Computed properties of AgCaCoH6 (F-43m)

This crystal was modelled from LiCaCoH6 (F-43m; itself a constructed crystal) by replacing Li by Ag.

Structure relaxed by r2SCAN in our DFT code. Also run on that structure: G0W0@HSE06 (VASP) and RPA@r2SCAN (VASP). Relaxed separately: PBEsol (VASP).

Computing times, on virtual CPUs of a shared AMD EPYC server
Method | k-points | One run
r2SCAN (our DFT code) | 7×7×7 | 15 s on 1 CPU
PBEsol (VASP) | 7×7×7 | not given
M11-L (VASP) | 7×7×7 | not given
LAK (VASP) | 7×7×7 | not given
SCAN0 (VASP) | 4×4×4 | not given
HSE06 (our DFT code) | 4×4×4 | 21 s on 1 CPU
G0W0@HSE06 (VASP) | 4×4×4 | not given
evGW0@r2SCAN (VASP) | 4×4×4 | not given
RPA@r2SCAN (VASP) | n/a | not given
G0W0+BSE (VASP) | 7×7×7 | not given
One run is the wall time to compute the 9-atom cell from scratch, at fixed geometry with those k-points, plus any analysis of its bands, orbitals and charges, which differs between methods. The time of a method with +BSE in its name includes its semilocal bands and screening, but not the run whose gap it borrows. The RPA's time for a cell covers about twenty starts of its program, on the primitive cell and several k-meshes, which count as one run.

The G0W0@HSE06 gap is rough, as its basis and k-mesh aren't fully converged. The properties listed below are for a state with no moment on Co. The RPA's numerical error is about 5 meV per atom in a crystal with a clear gap and 15 in one without, or at times three times that, so it doesn't resolve smaller differences. Its formation energies count from magnetic elements whose own energies can be 0.1 to 0.2 eV per atom off.

The crystal is cubic, F-43m (No. 216), with a = 6.792 Å. Its sites are H 24g (0.025, 1/4, 1/4); Ag 4a (0, 0, 0); Ca 4b (0, 0, 1/2); Co 4c (1/4, 1/4, 1/4). Co has 6 H at 1.53 Å.

Band gap (eV): r2SCAN gives 2.38, G0W0@HSE06 gives 4.05, PBEsol gives 1.78
Formation energy (eV/atom): r2SCAN gives −0.287, PBEsol gives −0.310, RPA@r2SCAN gives −0.190
Volume per atom (Å³): r2SCAN gives 8.71, PBEsol gives 8.30
Mean static permittivity: r2SCAN gives 11.2, PBEsol gives 11.6
Bulk modulus (GPa): PBEsol gives 70
Harmonic-mean electron mass (m_e): r2SCAN gives 0.761, PBEsol gives 0.702

In r2SCAN the gap is indirect; the valence edge is mainly H s, Ag d and Co d; the conduction edge is mainly Co d and H s. The self-consistent evGW0@r2SCAN in the program VASP gives a band gap of 3.40 eV. Excitons were added by the Bethe-Salpeter equation (G0W0+BSE, in VASP), on r2SCAN bands moved rigidly to the gap of G0W0@HSE06. In tests, such excitons' binding energies lay 10 to 90% above those of published calculations. The ions are held still. In a polar crystal their screening weakens the real binding, at times severalfold if it is well under 1 eV. The equation's k-mesh and limited bands can put its refractive index 5% off, or 10% near the absorption edge. Too narrow a borrowed gap puts the excitons too low by as much, and an index too high. In G0W0+BSE, the lowest direct exciton's binding energy is 0.86 eV and the mean refractive index at 589 nm is 2.32. The binding energy counts from the smallest direct gap, and that exciton is dark or weak.

At 0 K, r2SCAN finds no imaginary vibration at the zone centre, though PBEsol finds it unstable, with imaginary vibration at the zone centre (down to 32i cm⁻¹).